Fe6Sc2N (P4/mmm)

Fe6Sc2N was derived from Fe6Ga2N (P4/mmm; itself a constructed crystal) by replacing Ga by Sc.

VASP relaxed the cell in PBEsol, with PBE PAW potentials (N, Sc_sv, Fe), a 520 eV cutoff, Gaussian smearing of 0.1 eV. That geometry also served for the hybrid HSE06 (VASP). A copy was also relaxed with the machine-learned potential PET-OMat-S.

Computing times, on virtual CPUs of a shared Intel Xeon server
Method | k-points | One run
PBEsol (VASP) | 8×8×4 | not given
HLE17 (VASP) | 8×8×4 | not given
r2SCAN (VASP) | 8×8×4 | not given
HSE06 (VASP) | 5×5×2 | not given
PET-OMat-S | n/a | under 1 s on 1 CPU
PBEsol+DMFT (w2dynamics) | 10×10×6 | 22 min on 8 CPUs
One run is the wall time to compute the 9-atom cell from scratch, at fixed geometry with those k-points, plus any analysis of its bands, orbitals and charges, which differs between methods. DMFT's k-points and times are for primitive cells, which can have fewer atoms, and one run covers its bands and all the iterations of its loop.

The orbital moments come from the runs for the magnetic anisotropy, which add spin-orbit coupling to each method's collinear density on a finer k-mesh than the one listed (in the first method, 16×16×10), with the spins along the crystal's main axis of symmetry. The element is Fe. Such a moment is a mean over its atoms, is positive along an atom's spin, and counts only what lies near the atom, in a way that differs between programs. In tests, PBEsol's were about right for Ni, but 25 to 40% below the measured ones for Fe and Co. The spins were started parallel, and another order may lie lower.

Property | Method and value
Formation energy (eV/atom) | PBEsol gives −0.197, PET-OMat-S gives −0.133
Spin moment per atom (μB) | PBEsol gives 1.05, HSE06 gives 1.39
Volume per atom (Å³) | PBEsol gives 11.65, PET-OMat-S gives 12.19
Orbital moment of the most magnetic element (μB) | PBEsol gives 0.048
Bulk modulus (GPa) | PET-OMat-S gives 125

It has no band gap in PBEsol, and the states at the Fermi level are mainly Fe d. Dynamical mean-field theory (PBEsol+DMFT in w2dynamics; U = 7.2 eV and J = 0.82 eV on Fe d; a static U of 6 eV on N p) describes the paramagnet at 600 K. Such results depend on U and J, and some true Mott insulators stay metals. The paramagnet is a bad metal, in which d electrons of Fe scatter too strongly to form quasiparticles, so it has no mass enhancement. It has unscreened d moments of up to 1.5 μB.

At 0 K, PET-OMat-S finds no imaginary vibration in a supercell of 72 atoms.

The crystal is tetragonal (P4/mmm). Its primitive cell in POSCAR format:
Fe6Sc2N
1.0
-3.9451 0 0
0 -3.9451 0
0 0 6.7363
N Fe Sc
1 6 2
Direct
0 0 0
0 0.5 0.5
0.5 0 0.5
0 0.5 0
0.5 0 0
0 0 0.2804
0 0 0.7196
0.5 0.5 0.2527
0.5 0.5 0.7473